Relaxed structures from a DFT study of an ordered monolayer of the thiol C12H23F3S (R-SH → RS* + ½ H2, R = 12,12,12-trifluorododecyl) on bare Cu(111)

They can include metastable forms, forms that only their symmetry keeps from distorting, and reference structures, such as a clean host or a free molecule. Many lattices were held, and may come from another functional. Learned potentials proposed many of the starting structures, and made any amorphous part.

A slab (12 C, 16 Cu, 3 F, 22 H and 1 S atoms), relaxed in rev-vdW-DF2 with the first 8 atoms held:
54
Lattice="5.035 0 0 2.5175 4.3604 0 0 0 42" pbc="T T F"
Cu 2.518 1.453 1
Cu 5.035 1.453 1
Cu 3.776 3.634 1
Cu 6.294 3.634 1
Cu 1.259 0.727 3.055
Cu 3.776 0.727 3.055
Cu 2.518 2.907 3.055
Cu 5.035 2.907 3.055
Cu 1.272 2.169 5.125
Cu 3.771 2.18 5.118
Cu 2.531 4.348 5.128
Cu 5.031 4.359 5.179
Cu 5.054 1.437 7.133
Cu 6.307 3.622 7.17
Cu 2.535 1.411 7.281
Cu 3.825 3.629 7.284
S 2.875 2.697 9.128
H 4.722 1.248 9.844
C 4.064 1.972 10.355
H 5.574 3.502 10.354
H 3.429 1.418 11.066
C 4.862 3.052 11.067
H 4.183 3.86 11.398
H 1.193 1.625 11.954
C 5.606 2.483 12.277
H 2.242 3.853 12.288
H 4.871 2.074 12.997
C 6.492 3.505 12.984
H 3.372 0.041 13.235
H 2.658 2.035 14.026
C 2.097 2.962 14.261
H 3.857 4.222 14.26
C 3.033 3.953 14.949
H 6.335 2.658 14.968
H 5.004 0.536 15.146
H 4.142 2.471 16.075
H 2.894 0.271 16.274
C 3.612 3.426 16.261
C 2.045 0.046 16.947
H 2.783 3.178 16.952
H 1.521 1.009 17.104
H 5.621 2.941 18.145
C 5.083 3.897 18.29
H 4.391 0.706 18.395
H 4.226 3.665 18.948
C 3.478 0.539 18.996
H 2.963 1.513 19.059
C 3.857 0.075 20.404
H 6.951 3.499 20.38
F 0.836 1.351 20.5
H 5.475 4.248 21.009
C 4.685 1.074 21.156
F 4.042 2.28 21.307
F 5.026 0.651 22.401

A slab (12 C, 16 Cu, 3 F, 22 H and 1 S atoms), relaxed in rev-vdW-DF2 with the first 8 atoms held:
54
Lattice="5.035 0 0 2.5175 4.3604 0 0 0 42" pbc="T T F"
Cu 2.518 1.453 1
Cu 5.035 1.453 1
Cu 3.776 3.634 1
Cu 6.294 3.634 1
Cu 1.259 0.727 3.055
Cu 3.776 0.727 3.055
Cu 2.518 2.907 3.055
Cu 5.035 2.907 3.055
Cu 2.527 0.004 5.128
Cu 3.764 2.175 5.117
Cu 7.544 4.356 5.116
Cu 1.27 2.189 5.184
Cu 5.018 1.448 7.14
Cu 3.756 3.619 7.126
Cu 2.494 1.454 7.302
Cu 6.306 3.617 7.308
S 3.057 0.316 9.207
H 5.175 1.545 9.425
C 4.323 1.335 10.1
H 3.841 2.302 10.321
H 2.814 4.077 11.112
C 4.833 0.669 11.369
H 1.617 1.826 11.387
H 3.987 0.419 12.036
C 5.821 1.598 12.081
H 5.325 2.567 12.284
H 1.861 0.075 13.184
C 1.349 1.037 13.384
H 3.15 2.234 13.363
H 0.52 0.798 14.078
C 2.321 2.003 14.06
H 1.807 2.968 14.24
H 3.411 0.521 15.203
H 4.697 2.686 15.331
C 2.896 1.487 15.378
C 3.868 2.468 16.032
H 2.069 1.263 16.079
H 3.353 3.436 16.195
H 4.96 1.007 17.198
H 6.237 3.175 17.303
C 4.441 1.973 17.359
C 5.406 2.965 18.004
H 3.612 1.753 18.06
H 4.889 3.935 18.149
H 1.458 1.527 19.211
C 5.97 2.492 19.344
H 2.772 3.668 19.285
C 6.931 3.519 19.94
H 3.915 0.133 20.055
H 5.151 2.306 20.057
F 3.058 1.92 21.289
C 2.419 3.145 21.304
F 3.337 4.054 21.75
F 6.47 3.059 22.235

A slab (12 C, 16 Cu, 3 F, 22 H and 1 S atoms), relaxed in rev-vdW-DF2 with the first 8 atoms held:
54
Lattice="-2.5175 4.3604 0 -3.7763 -2.1802 0 0 0 42" pbc="T T F"
Cu -3.776 -0.727 1
Cu -1.259 -0.727 1
Cu -5.035 1.453 1
Cu -2.518 1.453 1
Cu -2.517 -1.454 3.055
Cu -3.776 0.727 3.055
Cu -1.259 0.727 3.055
Cu -2.517 2.907 3.055
Cu -2.511 0.028 5.127
Cu -6.269 2.189 5.142
Cu -3.767 2.183 5.132
Cu -5.048 0.024 5.173
Cu -1.237 -0.695 7.148
Cu -3.756 -0.716 7.163
Cu -5.036 1.511 7.297
Cu -2.47 1.47 7.296
S -3.75 1.414 9.18
H -1.045 -0.505 9.45
C -3.563 2.991 10.142
H -2.556 2.94 10.592
H -3.111 -1.102 10.681
C -2.135 -1.206 11.188
H -1.796 0.915 11.419
H -4.708 2.247 11.819
C -1.883 0.021 12.067
H -0.908 -0.082 12.579
H -3.952 0.353 12.585
C -2.981 0.247 13.104
H -2.633 2.367 13.353
H -3.077 -0.652 13.742
C -2.736 1.467 13.99
H -1.766 1.356 14.512
H -4.808 1.822 14.495
C -3.841 1.697 15.019
H -3.47 3.809 15.317
H -3.955 0.787 15.641
C -3.595 2.896 15.931
H -3.146 -1.066 16.422
H -2.634 2.758 16.464
C -2.191 -1.242 16.953
H -1.736 0.84 17.346
H -4.858 2.191 17.539
C -1.912 -0.092 17.917
H -3.952 0.443 18.409
H -0.968 -0.296 18.457
C -3.032 0.13 18.934
H -3.258 -0.822 19.437
H -2.471 2.158 19.519
C -2.646 1.173 19.981
H -1.717 0.883 20.497
F -4.907 1.74 20.512
C -3.686 1.368 21.053
F -3.916 0.229 21.77
F -3.349 2.344 21.936

A slab (12 C, 20 Cu, 3 F, 22 H and 1 S atoms), relaxed in rev-vdW-DF2 with the first 10 atoms held:
58
Lattice="-5.035 4.3604 0 -3.7763 -2.1802 0 0 0 42" pbc="T T F"
Cu -3.776 -0.727 1
Cu -1.259 -0.727 1
Cu -7.552 1.453 1
Cu -5.035 1.453 1
Cu -2.518 1.453 1
Cu -2.518 -1.453 3.055
Cu -6.294 0.727 3.055
Cu -3.776 0.727 3.055
Cu -1.259 0.727 3.055
Cu -5.035 2.907 3.055
Cu -5.036 -0.017 5.115
Cu -3.782 2.18 5.134
Cu -5.036 4.329 5.147
Cu -2.501 -0.027 5.151
Cu -6.316 2.169 5.19
Cu -3.776 -0.723 7.168
Cu -5.024 1.395 7.184
Cu -2.515 1.441 7.193
Cu -1.273 -0.714 7.306
Cu -7.525 1.426 7.322
S -5.053 3.53 9.201
H -3.332 -0.613 9.425
H -2.005 1.339 9.948
C -3.702 -1.397 10.112
C -5.018 -0.977 10.742
H -4.524 1.126 10.829
H -2.916 -1.546 10.872
H -1.615 0.404 11.408
C -4.853 0.329 11.522
H -6.938 0.893 11.491
C -6.127 0.778 12.235
H -4.043 0.21 12.267
H -5.641 2.879 12.296
H -2.687 2.164 12.929
C -5.936 2.083 13.006
H -8.038 2.612 13.118
H -5.081 1.974 13.703
H -1.677 0.282 13.798
C -7.167 2.528 13.796
C -1.927 -0.509 14.532
H -7.439 1.741 14.526
H -4.025 0.01 14.702
H -1.046 -0.591 15.195
C -3.136 -0.072 15.358
H -2.719 2.053 15.362
H -3.379 -0.86 16.096
C -2.919 1.248 16.096
H -5.007 1.765 16.357
H -2.013 1.168 16.72
C -4.102 1.642 16.98
H -7.377 1.583 17.063
H -4.309 0.825 17.693
C -3.825 2.933 17.751
F -6.117 3.602 17.869
H -6.732 0.634 18.417
C -4.974 3.383 18.614
F -3.459 -1.985 19.26
F -5.306 2.461 19.569

A slab (12 C, 20 Cu, 3 F, 22 H and 1 S atoms), relaxed in rev-vdW-DF2 with the first 10 atoms held:
58
Lattice="-5.035 4.3604 0 -3.7763 -2.1802 0 0 0 42" pbc="T T F"
Cu -3.776 -0.727 1
Cu -1.259 -0.727 1
Cu -7.552 1.453 1
Cu -5.035 1.453 1
Cu -2.518 1.453 1
Cu -2.518 -1.453 3.055
Cu -6.294 0.727 3.055
Cu -3.776 0.727 3.055
Cu -1.259 0.727 3.055
Cu -5.035 2.907 3.055
Cu -2.512 -0.018 5.115
Cu -5.022 4.335 5.123
Cu -5.034 0.006 5.158
Cu -6.301 2.139 5.18
Cu -3.787 2.162 5.153
Cu -3.76 -0.742 7.19
Cu -1.269 -0.725 7.167
Cu -2.481 1.413 7.181
Cu -5.026 1.402 7.328
Cu -7.558 1.461 7.299
S -4.287 2.495 9.2
H -6.589 3.314 9.408
H -3.894 -1.243 9.971
C -5.734 3.225 10.106
C -0.4 0.205 10.754
H -2.464 0.843 10.822
H -6.015 2.463 10.853
H -8.342 2.294 11.431
H -4.832 0.626 11.507
C -1.618 0.72 11.524
C -5.145 -0.137 12.246
H -1.934 -0.043 12.262
H -3.433 2.671 12.3
H -4.294 -0.249 12.945
C -6.374 0.352 13.013
H -5.793 2.44 13.114
H -2.931 1.74 13.712
C -6.147 1.645 13.797
H -8.212 2.292 13.811
H -5.324 1.494 14.523
C -7.394 2.125 14.539
H -1.777 -0.154 14.687
H -7.752 1.324 15.212
C -2.135 -0.962 15.354
H -4.191 -0.28 15.377
C -3.383 -0.496 16.103
H -6.355 3.227 16.083
H -2.809 1.58 16.343
H -3.751 -1.32 16.737
C -3.134 0.734 16.976
H -5.227 1.341 17.09
H -2.308 0.52 17.677
C -4.383 1.128 17.765
F -7.61 1.271 17.882
H -4.697 0.311 18.434
C -4.198 2.347 18.629
F -5.337 2.7 19.29
F -3.221 2.178 19.57

A slab (12 C, 20 Cu, 3 F, 22 H and 1 S atoms), relaxed in rev-vdW-DF2 with the first 10 atoms held:
58
Lattice="-5.035 4.3604 0 -3.7763 -2.1802 0 0 0 42" pbc="T T F"
Cu -3.776 -0.727 1
Cu -1.259 -0.727 1
Cu -7.552 1.453 1
Cu -5.035 1.453 1
Cu -2.518 1.453 1
Cu -2.518 -1.453 3.055
Cu -6.294 0.727 3.055
Cu -3.776 0.727 3.055
Cu -1.259 0.727 3.055
Cu -5.035 2.907 3.055
Cu -5.038 0.005 5.145
Cu -2.507 -0.029 5.146
Cu -3.778 2.166 5.124
Cu -6.304 2.159 5.166
Cu -5.037 4.324 5.159
Cu -3.8 -0.744 7.184
Cu -7.508 1.415 7.24
Cu -2.503 1.427 7.185
Cu -1.337 -0.733 7.299
Cu -5.012 1.423 7.258
S -5.057 2.95 9.066
H -4.243 -0.043 9.684
H -6.251 1.257 10.306
H -3.162 1.142 10.428
C -5.256 1.712 10.441
C -4.156 0.665 10.533
H -8.272 2.471 11.182
H -5.279 2.333 11.351
H -2.154 -0.69 11.898
C -4.232 -0.095 11.859
C -3.15 -1.162 12.013
H -5.228 -0.568 11.957
H -4.158 0.624 12.698
H -3.475 2.842 12.749
C -8.265 2.478 13.359
H -0.456 -0.165 13.467
H -6.191 1.875 13.467
C -7.192 1.411 13.563
H -3.159 -1.139 14.177
H -2.491 1.061 14.36
C -3.516 2.891 14.917
H -5.214 0.126 15.035
H -4.515 2.423 15.02
C -2.434 1.837 15.148
H -7.234 1.466 15.724
H -1.488 -0.675 16.139
C -2.535 1.19 16.528
H -4.212 -1.529 16.648
H -3.516 0.688 16.629
C -1.422 0.187 16.827
H -2.527 1.98 17.297
F -5.522 1.96 17.747
C -1.513 -0.299 18.276
H -2.504 -0.732 18.479
C -5.528 3.013 18.63
F -4.249 3.512 18.613
H -1.373 0.538 18.982
F -5.721 2.49 19.873

A slab (12 C, 24 Cu, 3 F, 22 H and 1 S atoms), relaxed in rev-vdW-DF2 with the first 12 atoms held:
62
Lattice="5.035 4.3604 0 -2.5175 4.3604 0 0 0 42" pbc="T T F"
Cu 0 1.453 1
Cu -1.259 3.634 1
Cu 1.259 3.634 1
Cu 3.776 3.634 1
Cu 0 5.814 1
Cu 2.518 5.814 1
Cu 0 2.907 3.055
Cu 2.518 2.907 3.055
Cu -1.259 5.087 3.055
Cu 1.259 5.087 3.055
Cu 3.776 5.087 3.055
Cu 2.518 7.267 3.055
Cu 1.258 2.176 5.109
Cu 5.016 4.344 5.144
Cu -0.002 4.358 5.106
Cu 2.522 4.357 5.134
Cu 3.759 6.524 5.144
Cu 1.273 6.541 5.194
Cu 0.019 1.464 7.174
Cu -1.255 3.631 7.189
Cu 1.235 3.622 7.153
Cu -0.028 5.792 7.184
Cu 3.771 3.598 7.303
Cu 2.498 5.811 7.324
S 3.301 4.767 9.195
H 0.995 4.08 9.617
H -0.239 6.288 9.564
C 1.943 3.967 10.173
C 2.202 2.509 10.51
H -1.296 4.235 10.739
H 0.107 2.098 10.854
H 0.662 6.763 11.014
H 1.865 4.573 11.091
C 1.072 1.938 11.37
C -1.294 4.812 11.686
H 2.801 6.571 12.037
H 4.171 4.463 12.106
H -0.312 4.629 12.163
H 1.014 2.508 12.318
C -2.405 4.294 12.598
C 2.767 7.178 12.964
H 1.787 4.569 13.408
H 0.669 6.826 13.366
H 0.09 0.536 13.527
H -1.293 2.651 13.462
C 1.642 6.683 13.875
C 1.778 5.222 14.303
H -0.316 4.903 14.74
H 2.756 5.07 14.793
H 1.6 7.319 14.779
H 0.856 2.655 14.87
C 0.66 4.782 15.246
C 0.8 3.34 15.736
H -1.328 3.02 16.074
H 0.636 5.459 16.122
F -0.216 0.611 16.154
H 1.747 3.228 16.292
C -0.38 2.945 16.628
C -0.306 1.548 17.165
H -0.458 3.618 17.496
F 3.622 5.571 17.893
F 0.781 1.343 17.974

A slab (12 C, 24 Cu, 3 F, 22 H and 1 S atoms), relaxed in rev-vdW-DF2 with the first 12 atoms held:
62
Lattice="-3.7763 6.5407 0 -3.7763 -2.1802 0 0 0 42" pbc="T T F"
Cu -3.776 -0.727 1
Cu -1.259 -0.727 1
Cu -5.035 1.453 1
Cu -2.518 1.453 1
Cu -6.294 3.634 1
Cu -3.776 3.634 1
Cu -2.518 -1.454 3.055
Cu -3.776 0.727 3.055
Cu -1.259 0.727 3.055
Cu -5.035 2.907 3.055
Cu -2.518 2.907 3.055
Cu -3.776 5.087 3.055
Cu -2.525 -0.017 5.134
Cu -3.778 2.179 5.14
Cu -1.264 2.175 5.132
Cu -5.045 4.346 5.167
Cu -2.544 4.352 5.189
Cu -3.763 6.516 5.179
Cu -3.788 -0.727 7.23
Cu -1.282 -0.704 7.209
Cu -5.035 1.405 7.179
Cu -2.513 1.426 7.214
Cu -6.342 3.633 7.335
Cu -3.771 3.585 7.297
S -5.017 3.669 9.2
H -5.627 1.311 9.428
H -3.095 1.419 9.703
C -5.125 2.042 10.088
H -4.348 -0.581 10.46
C -3.788 1.504 10.567
H -5.811 2.23 10.932
H -1.899 -0.521 10.98
C -3.949 0.126 11.215
H -3.323 2.213 11.276
H -7.037 4.038 11.73
C -2.648 -0.431 11.789
H -4.71 0.184 12.018
H -4.579 4.043 12.223
H -2.231 0.288 12.521
C -6.606 4.749 12.462
C -5.313 4.177 13.042
H -5.965 2.109 13.108
H -3.585 -1.701 13.27
H -3.478 2.129 13.565
H -4.863 4.915 13.731
C -5.507 2.855 13.787
H -4.846 0.212 14.429
C -4.217 2.283 14.375
H -6.241 3 14.604
H -2.372 0.304 14.976
C -4.428 0.967 15.122
H -3.772 3.025 15.062
H -3.7 -1.684 15.727
C -3.146 0.423 15.755
H -5.19 1.116 15.912
F -4.868 4.935 16.288
C -3.378 -0.919 16.45
H -2.761 1.158 16.482
C -5.937 5.078 17.149
H -4.167 -0.838 17.215
F -6.151 3.846 17.694
F -1.734 -0.647 18.163

A slab (12 C, 24 Cu, 3 F, 22 H and 1 S atoms), relaxed in rev-vdW-DF2 with the first 12 atoms held:
62
Lattice="5.035 4.3604 0 -2.5175 4.3604 0 0 0 42" pbc="T T F"
Cu 0 1.453 1
Cu -1.259 3.634 1
Cu 1.259 3.634 1
Cu 3.776 3.634 1
Cu 0 5.814 1
Cu 2.518 5.814 1
Cu 0 2.907 3.055
Cu 2.518 2.907 3.055
Cu -1.259 5.087 3.055
Cu 1.259 5.087 3.055
Cu 3.776 5.087 3.055
Cu 2.518 7.267 3.055
Cu -1.238 2.171 5.135
Cu 1.257 2.183 5.139
Cu 0.014 4.354 5.139
Cu 1.271 6.544 5.114
Cu 0.012 0.02 5.15
Cu 2.513 4.346 5.154
Cu 0.04 5.819 7.145
Cu -1.255 3.63 7.172
Cu 3.813 3.634 7.198
Cu 2.535 5.821 7.196
Cu 0.017 1.426 7.334
Cu 1.308 3.655 7.302
S 0.647 2.589 9.207
H 0.053 5.434 9.383
H 3.453 3.466 9.762
C -0.423 6.167 10.062
H 2.313 5.85 10.314
C 3.126 2.792 10.583
H -0.861 5.582 10.889
H -1.793 3.659 11.105
C 1.818 6.398 11.141
H 2.678 3.438 11.361
H -0.557 1.544 11.641
C 2.841 7.292 11.837
H 1.467 5.626 11.855
C -1.04 2.133 12.442
H 0.429 3.713 12.422
H 2.342 7.883 12.63
H 1.627 1.572 12.987
C 0.005 2.994 13.151
H 3.584 5.753 13.159
C 1.136 2.176 13.773
H 2.597 3.777 13.81
H -0.482 3.603 13.935
H 1.324 6.008 14.194
H 0.711 1.444 14.488
C 2.192 3.01 14.499
C 0.815 6.509 15.039
H 1.715 3.557 15.331
H 2.279 8.101 15.273
H 3.516 5.934 15.488
H 0.388 5.704 15.661
C 1.844 7.278 15.868
C 2.962 6.349 16.345
H 3.869 3.378 16.742
F -0.497 3.763 16.66
H 2.544 5.5 16.911
C -1.064 2.651 17.245
F -0.027 1.808 17.549
F -1.603 3.067 18.426
